Relaxed crystal structures

RuGa2Al (P42/mnm), relaxed in r2SCAN:
{"group": "P4_2/mnm", "cell": {"a": 6.454, "c": 6.695}, "sites": [["Ru", "4f", 0.3419, 0.3419, 0], ["Al", "4c", 0, 0.5, 0], ["Ga", "8j", 0.1564, 0.1564, 0.2655]]}

RuGa2Al (P42nm), relaxed in r2SCAN:
{"group": "P4_2nm", "cell": {"a": 6.469, "c": 6.677}, "sites": [["Ru", "4c", 0.3403, 0.3403, 0], ["Ga", "4b", 0, 0.5, 0.003], ["Al", "4c", 0.1551, 0.1551, 0.268], ["Ga", "4c", 0.154, 0.154, 0.7356]]}

Os2Ga5Al (Cmm2), relaxed in r2SCAN:
{"group": "Cmm2", "cell": {"a": 9.162, "b": 9.183, "c": 6.77}, "sites": [["Os", "4d", 0.3384, 0, 0], ["Os", "4e", 0, 0.1605, 0.498], ["Ga", "4c", 0.25, 0.25, 0.0024], ["Ga", "4c", 0.25, 0.25, 0.4984], ["Al", "4d", 0.1546, 0, 0.2672], ["Ga", "4d", 0.1542, 0, 0.7334], ["Ga", "4e", 0, 0.3451, 0.7658], ["Ga", "4e", 0, 0.3462, 0.234]]}

Ir4Ga5Al6 (R3), relaxed in r2SCAN:
{"group": "R3", "cell": {"a": 10.931, "c": 13.461}, "sites": [["Ir", "3a", 0, 0, 0], ["Ir", "3a", 0, 0, 0.4959], ["Ir", "9b", 0.0249, 0.7631, 0.2602], ["Ir", "9b", 0.9608, 0.235, 0.7242], ["Al", "9b", 0.1482, 0.0102, 0.339], ["Al", "9b", 0.8396, 0.9774, 0.6533], ["Al", "9b", 0.2926, 0.8852, 0.2016], ["Al", "9b", 0.697, 0.1145, 0.7886], ["Ga", "3a", 0, 0, 0.1835], ["Ga", "9b", 0.2763, 0.1464, 0.1152], ["Ga", "9b", 0.1169, 0.2593, 1.0186], ["Ga", "9b", 0.1905, 0.1067, 0.8761]]}

Ga9Al3O17 (R3m), relaxed in r2SCAN:
{"group": "R3m", "cell": {"a": 5.78, "c": 34.817}, "sites": [["Al", "3a", 0, 0, 0], ["Al", "3a", 0, 0, 0.4503], ["Al", "3a", 0, 0, 0.5477], ["Ga", "3a", 0, 0, 0.1792], ["Ga", "3a", 0, 0, 0.3502], ["Ga", "3a", 0, 0, 0.6504], ["Ga", "9b", 0.8318, 0.1682, 0.0717], ["Ga", "9b", 0.1666, 0.8334, 0.9287], ["O", "9b", 0.1536, 0.8464, 0.0314], ["O", "9b", 0.8453, 0.1547, 0.9665], ["O", "3a", 0, 0, 0.2947], ["O", "3a", 0, 0, 0.7039], ["O", "3a", 0, 0, 0.0952], ["O", "3a", 0, 0, 0.9037], ["O", "9b", 0.1659, 0.8341, 0.2338], ["O", "9b", 0.8297, 0.1703, 0.763], ["O", "3a", 0, 0, 0.4992]]}

TlGa8Al3O17 (R3m), no spin, relaxed in r2SCAN:
{"group": "R3m", "cell": {"a": 5.782, "c": 34.955}, "sites": [["Al", "3a", 0, 0, 0], ["Al", "3a", 0, 0, 0.4505], ["Al", "3a", 0, 0, 0.5487], ["Tl", "3a", 0, 0, 0.1709], ["Ga", "3a", 0, 0, 0.3499], ["Ga", "3a", 0, 0, 0.6499], ["Ga", "9b", 0.8312, 0.1688, 0.071], ["Ga", "9b", 0.1669, 0.8331, 0.9289], ["O", "9b", 0.1538, 0.8462, 0.0319], ["O", "9b", 0.846, 0.154, 0.9673], ["O", "3a", 0, 0, 0.2953], ["O", "3a", 0, 0, 0.7039], ["O", "3a", 0, 0, 0.0945], ["O", "3a", 0, 0, 0.9042], ["O", "9b", 0.1686, 0.8314, 0.2355], ["O", "9b", 0.8303, 0.1697, 0.7634], ["O", "3a", 0, 0, 0.4997]]}

Os7Ga12Al12 (Pm-3), relaxed in r2SCAN:
{"group": "Pm-3", "cell": {"a": 7.803}, "sites": [["Os", "1a", 0, 0, 0], ["Os", "6f", 0.3024, 0, 0.5], ["Ga", "1b", 0.5, 0.5, 0.5], ["Ga", "3d", 0.5, 0, 0], ["Ga", "8i", 0.1837, 0.1837, 0.1837], ["Al", "12k", 0.5, 0.1951, 0.3184]]}

Ir4Ga5P (Pna21), relaxed in PBEsol:
{"group": "Pna2_1", "cell": {"a": 5.645, "b": 9.341, "c": 11.375}, "sites": [["Ir", "4a", 0.2408, 0.4487, 0.2409], ["Ir", "4a", 0.7738, 0.063, 0.7472], ["Ir", "4a", 0.2439, 0.812, 0.0115], ["Ir", "4a", 0.2506, 0.2904, -0.0022], ["Ga", "4a", 0.4497, 0.5366, 0.4283], ["Ga", "4a", 0.5544, 0.9586, 0.5697], ["Ga", "4a", 0.0741, 0.6879, 0.3208], ["Ga", "4a", 0.9145, 0.8073, 0.6806], ["Ga", "4a", 0.5987, 0.8665, 0.8713], ["P", "4a", 0.4067, 0.6377, 0.1315]]}

Ga5Al7O17 (Cm), relaxed in r2SCAN:
{"group": "Cm", "cell": {"a": 9.82, "b": 5.661, "c": 12.018, "beta": 105.17}, "sites": [["Al", "2a", 0, 0, 0], ["Ga", "2a", 0.4454, 0, 0.3478], ["Ga", "2a", 0.5561, 0, 0.6503], ["Ga", "2a", 0.2445, 0, 0.5223], ["Ga", "2a", 0.349, 0, 0.05], ["Ga", "2a", 0.6499, 0, 0.951], ["Al", "2a", 0.9007, 0, 0.2109], ["Al", "4b", 0.1515, 0.2514, 0.2103], ["Al", "2a", 0.0976, 0, 0.7878], ["Al", "4b", 0.8485, 0.2491, 0.7914], ["O", "2a", 0.1834, 0, 0.0973], ["O", "4b", 0.9557, 0.2292, 0.0984], ["O", "2a", 0.8144, 0, 0.9], ["O", "4b", 0.0426, 0.2299, 0.8983], ["O", "2a", 0.2958, 0, 0.8863], ["O", "2a", 0.7015, 0, 0.1119], ["O", "2a", 0.0895, 0, 0.2764], ["O", "2a", 0.909, 0, 0.7213], ["O", "2a", 0.3992, 0, 0.7124], ["O", "4b", 0.1611, 0.2432, 0.7142], ["O", "2a", 0.5971, 0, 0.2859], ["O", "4b", 0.8387, 0.2444, 0.2816], ["O", "2a", 0.4526, 0, 0.5013]]}

Ga5Al7O16 (R3m), relaxed in r2SCAN:
{"group": "R3m", "cell": {"a": 5.652, "c": 32.837}, "sites": [["Al", "3a", 0, 0, 0], ["Ga", "3a", 0, 0, 0.46], ["Ga", "3a", 0, 0, 0.536], ["Ga", "3a", 0, 0, 0.1793], ["Ga", "3a", 0, 0, 0.3513], ["Ga", "3a", 0, 0, 0.6492], ["Al", "9b", 0.8319, 0.1681, 0.0744], ["Al", "9b", 0.1656, 0.8344, 0.9261], ["O", "9b", 0.1524, 0.8476, 0.0339], ["O", "9b", 0.8469, 0.1531, 0.9636], ["O", "3a", 0, 0, 0.2926], ["O", "3a", 0, 0, 0.7059], ["O", "3a", 0, 0, 0.0964], ["O", "3a", 0, 0, 0.9011], ["O", "9b", 0.1605, 0.8395, 0.2309], ["O", "9b", 0.8356, 0.1644, 0.7663]]}

Ga2AlO4 (R3m), relaxed in r2SCAN:
{"group": "R3m", "cell": {"a": 5.728, "c": 33.083}, "sites": [["Al", "3a", 0, 0, 0], ["Ga", "3a", 0, 0, 0.4625], ["Ga", "3a", 0, 0, 0.5379], ["Ga", "3a", 0, 0, 0.181], ["Ga", "3a", 0, 0, 0.3506], ["Ga", "3a", 0, 0, 0.6487], ["Ga", "9b", 0.8314, 0.1686, 0.0752], ["Al", "9b", 0.1653, 0.8347, 0.9267], ["O", "9b", 0.1538, 0.8462, 0.0326], ["O", "9b", 0.8468, 0.1532, 0.9636], ["O", "3a", 0, 0, 0.2924], ["O", "3a", 0, 0, 0.705], ["O", "3a", 0, 0, 0.0991], ["O", "3a", 0, 0, 0.9022], ["O", "9b", 0.1602, 0.8398, 0.2318], ["O", "9b", 0.8328, 0.1672, 0.769]]}

Ga3Al3O8 (R3m), relaxed in r2SCAN:
{"group": "R3m", "cell": {"a": 5.675, "c": 32.966}, "sites": [["Ga", "3a", 0, 0, 0], ["Ga", "3a", 0, 0, 0.46], ["Ga", "3a", 0, 0, 0.5358], ["Ga", "3a", 0, 0, 0.1791], ["Ga", "3a", 0, 0, 0.3509], ["Ga", "3a", 0, 0, 0.6493], ["Al", "9b", 0.8314, 0.1686, 0.0751], ["Al", "9b", 0.1658, 0.8342, 0.9254], ["O", "9b", 0.1556, 0.8444, 0.0353], ["O", "9b", 0.8437, 0.1563, 0.9621], ["O", "3a", 0, 0, 0.2923], ["O", "3a", 0, 0, 0.706], ["O", "3a", 0, 0, 0.0964], ["O", "3a", 0, 0, 0.901], ["O", "9b", 0.1596, 0.8404, 0.2302], ["O", "9b", 0.8364, 0.1636, 0.767]]}

Ga3Al3O8 (Cm), relaxed in r2SCAN:
{"group": "Cm", "cell": {"a": 9.831, "b": 5.68, "c": 11.444, "beta": 106.54}, "sites": [["Al", "2a", 0, 0, 0], ["Ga", "2a", 0.4594, 0, 0.3824], ["Ga", "2a", 0.5374, 0, 0.6098], ["Ga", "2a", 0.1811, 0, 0.5398], ["Ga", "2a", 0.3513, 0, 0.0532], ["Ga", "2a", 0.6484, 0, 0.9473], ["Ga", "2a", 0.906, 0, 0.2301], ["Al", "4b", 0.1549, 0.2533, 0.2212], ["Al", "2a", 0.0919, 0, 0.7788], ["Al", "4b", 0.8438, 0.2482, 0.779], ["O", "2a", 0.1865, 0, 0.1008], ["O", "4b", 0.9599, 0.2325, 0.0997], ["O", "2a", 0.8105, 0, 0.8914], ["O", "4b", 0.0402, 0.2294, 0.8902], ["O", "2a", 0.2926, 0, 0.8773], ["O", "2a", 0.7013, 0, 0.117], ["O", "2a", 0.1006, 0, 0.2911], ["O", "2a", 0.9015, 0, 0.7044], ["O", "2a", 0.3916, 0, 0.6932], ["O", "4b", 0.1515, 0.2406, 0.6934], ["O", "2a", 0.5974, 0, 0.2976], ["O", "4b", 0.8427, 0.2528, 0.3036]]}

Ga3Al3O8 (Cm), relaxed in r2SCAN:
{"group": "Cm", "cell": {"a": 11.873, "b": 2.972, "c": 11.172, "beta": 121.47}, "sites": [["Ga", "2a", 0.149, 0, 0.178], ["Al", "2a", 0.8733, 0, 0.8386], ["Al", "2a", 0.377, 0, 0.1099], ["Al", "2a", 0.634, 0, 0.8947], ["Ga", "2a", 0.9125, 0, 0.3937], ["Ga", "2a", 0.1135, 0, 0.6204], ["O", "2a", 0.9034, 0, 0.2229], ["O", "2a", 0.1035, 0, 0.7811], ["O", "2a", 0.188, 0, 0.0355], ["O", "2a", 0.8263, 0, 0.9678], ["O", "2a", 0.552, 0, 0.1553], ["O", "2a", 0.4605, 0, 0.8599], ["O", "2a", 0.2989, 0, 0.3557], ["O", "2a", 0.7286, 0, 0.669]]}

Ga3Al3O8 (P-1), relaxed in r2SCAN:
{"group": "P-1", "cell": {"a": 6.124, "b": 5.946, "c": 11.183, "alpha": 90.01, "beta": 120.5, "gamma": 75.95}, "sites": [["Ga", "2i", 0.2736, 0.9317, 0.1704], ["Al", "2i", 0.2766, 0.4308, 0.1683], ["Al", "2i", 0.7434, 0.8135, 0.1073], ["Al", "2i", 0.7428, 0.3149, 0.108], ["Ga", "2i", 0.7999, 0.0508, 0.3864], ["Ga", "2i", 0.7988, 0.5495, 0.3865], ["O", "2i", 0.8049, 0.0478, 0.2217], ["O", "2i", 0.7976, 0.5517, 0.2202], ["O", "2i", 0.3613, 0.9097, 0.0319], ["O", "2i", 0.3633, 0.409, 0.0364], ["O", "2i", 0.0914, 0.7186, 0.1469], ["O", "2i", 0.0909, 0.2358, 0.1472], ["O", "2i", 0.5742, 0.8568, 0.3476], ["O", "2i", 0.5666, 0.3579, 0.338]]}
